Relaxed structures: Fm-3m Cu(111) on I41/a BaAu2O4(110)

8 cells of Cu(111) on 1 of BaAu2O4(110), with [3-2-1] along [1-11]; the film is strained by +3.9% and +1.9% in the plane and −1.9% along its normal. The learned potential PET-MAD placed the film on the substrate, for up to three pairs of terminations. DFT then relaxed up to 6 Å on each side of the interface, with the rest of the substrate held and the rest of the film rigid, and the same atoms of each slab alone.

The interface (Au16Ba8Cu48O32), relaxed in r2SCAN+rVV10:
104
Lattice="6.8618 0 0 -0.8444 6.8096 0 0 0 43.2" pbc="T T F"
Au 3.118 5.536 7.115
O 4.767 0.606 7.218
O 3.661 3.666 7.347
Ba 6.115 3.21 7.745
O 1.512 4.972 8.222
O 5.948 5.922 8.398
Au 0.81 6.715 8.974
Au 4.301 6.786 9.123
O 0.833 1.652 9.528
O 3.366 0.697 9.746
Ba 2.927 3.365 9.998
O 5.728 3.297 10.466
O 4.402 5.716 10.83
Au 6.641 1.679 11.244
Au 6.224 5.074 11.289
O 1.195 4.465 11.824
O 0.711 0.069 12.018
Ba 3.431 0 12.39
O 3.007 2.678 12.775
O 5.55 1.673 12.936
Au 1.293 3.405 13.526
Au 4.724 3.405 13.526
O 3.898 5.136 14.115
O -0.42 4.132 14.276
Ba 0 0 14.662
O 1.865 6.718 15.047
O 1.4 2.309 15.208
Au 3.22 1.702 15.797
Au 2.798 5.107 15.797
O 5.04 1.096 16.387
O 3.73 3.496 16.548
Ba -0.422 3.405 16.933
O 6.015 6.082 17.319
O 1.697 5.078 17.48
Au 1.715 0 18.069
Au 5.146 0 18.069
O 0.889 1.732 18.659
O 3.433 0.727 18.82
Ba 2.966 3.381 19.224
O 5.668 3.272 19.644
O 4.411 5.673 19.723
Au 6.635 1.67 20.316
Au 6.209 5.048 20.367
O 0.8 0.07 20.936
O 1.095 4.495 21.19
Ba 2.619 6.701 21.414
O 3.008 2.712 21.864
O 5.501 1.564 21.962
Au 1.278 3.189 22.766
Au 4.72 3.282 22.789
Ba -0.722 6.486 23.384
O 3.987 4.918 23.71
O -0.43 3.7 23.75
O 1.613 1.776 24.122
Au 3.962 1.153 24.328
O 1.115 5.67 25.114
Cu 4.126 5.06 25.678
Cu 6.105 3.375 25.79
Cu 1.173 1.744 26.006
Cu 1.722 4.179 26.098
Cu 5.56 0.832 26.197
Cu 3.659 2.633 26.262
Cu -0.335 5.927 26.309
Cu 2.24 6.748 26.256
Cu 6.572 2.01 28.041
Cu 4.72 3.755 28.025
Cu 2.144 2.801 28.12
Cu 0.247 4.465 28.13
Cu 2.731 5.302 28.114
Cu 5.096 6.219 28.138
Cu 1.584 0.303 28.162
Cu 4.06 1.109 28.17
Cu 0.111 0.542 30.121
Cu 2.599 1.383 30.148
Cu 5.089 2.251 30.089
Cu 0.683 3.072 30.131
Cu 3.178 3.915 30.111
Cu 5.624 4.788 30.122
Cu 1.22 5.626 30.111
Cu 3.671 6.476 30.138
Cu 5.52 0.793 32.129
Cu 1.125 1.644 32.129
Cu 3.593 2.495 32.129
Cu 6.061 3.346 32.129
Cu 1.667 4.198 32.129
Cu 4.134 5.049 32.129
Cu -0.26 5.9 32.129
Cu 2.208 6.751 32.129
Cu 1.579 0.213 34.126
Cu 4.047 1.064 34.126
Cu 6.514 1.915 34.126
Cu 2.12 2.767 34.126
Cu 4.588 3.618 34.126
Cu 0.194 4.469 34.126
Cu 2.661 5.32 34.126
Cu 5.129 6.171 34.126
Cu 0.104 0.484 36.109
Cu 2.571 1.335 36.109
Cu 5.039 2.187 36.109
Cu 0.645 3.038 36.109
Cu 3.112 3.889 36.109
Cu 5.58 4.74 36.109
Cu 1.186 5.591 36.109
Cu 3.653 6.443 36.109

The strained slab of Fm-3m Cu(111) alone (Cu48), relaxed in r2SCAN+rVV10:
48
Lattice="6.8618 0 0 -0.8444 6.8096 0 0 0 23.04" pbc="T T F"
Cu 5.566 0.837 6.543
Cu 1.173 1.688 6.543
Cu 3.64 2.54 6.541
Cu 6.109 3.39 6.544
Cu 1.712 4.24 6.542
Cu 4.181 5.092 6.544
Cu -0.213 5.944 6.541
Cu 2.254 6.795 6.542
Cu 1.62 0.253 8.526
Cu 4.087 1.105 8.526
Cu 6.554 1.954 8.527
Cu 2.162 2.806 8.527
Cu 4.631 3.659 8.529
Cu 0.235 4.511 8.527
Cu 2.7 5.36 8.527
Cu 5.168 6.212 8.527
Cu 0.138 0.521 10.524
Cu 2.606 1.372 10.524
Cu 5.073 2.223 10.524
Cu 0.679 3.075 10.523
Cu 3.147 3.926 10.524
Cu 5.615 4.779 10.525
Cu 1.221 5.629 10.524
Cu 3.687 6.48 10.523
Cu 5.518 0.789 12.519
Cu 1.124 1.64 12.519
Cu 3.592 2.491 12.519
Cu 6.059 3.342 12.519
Cu 1.665 4.193 12.519
Cu 4.133 5.045 12.519
Cu -0.261 5.896 12.519
Cu 2.206 6.747 12.519
Cu 1.578 0.209 14.516
Cu 4.046 1.06 14.516
Cu 6.513 1.911 14.516
Cu 2.119 2.762 14.516
Cu 4.587 3.614 14.516
Cu 0.193 4.465 14.516
Cu 2.66 5.316 14.516
Cu 5.128 6.167 14.516
Cu 0.102 0.48 16.499
Cu 2.57 1.331 16.499
Cu 5.037 2.182 16.499
Cu 0.643 3.034 16.499
Cu 3.111 3.885 16.499
Cu 5.579 4.736 16.499
Cu 1.184 5.587 16.499
Cu 3.652 6.438 16.499
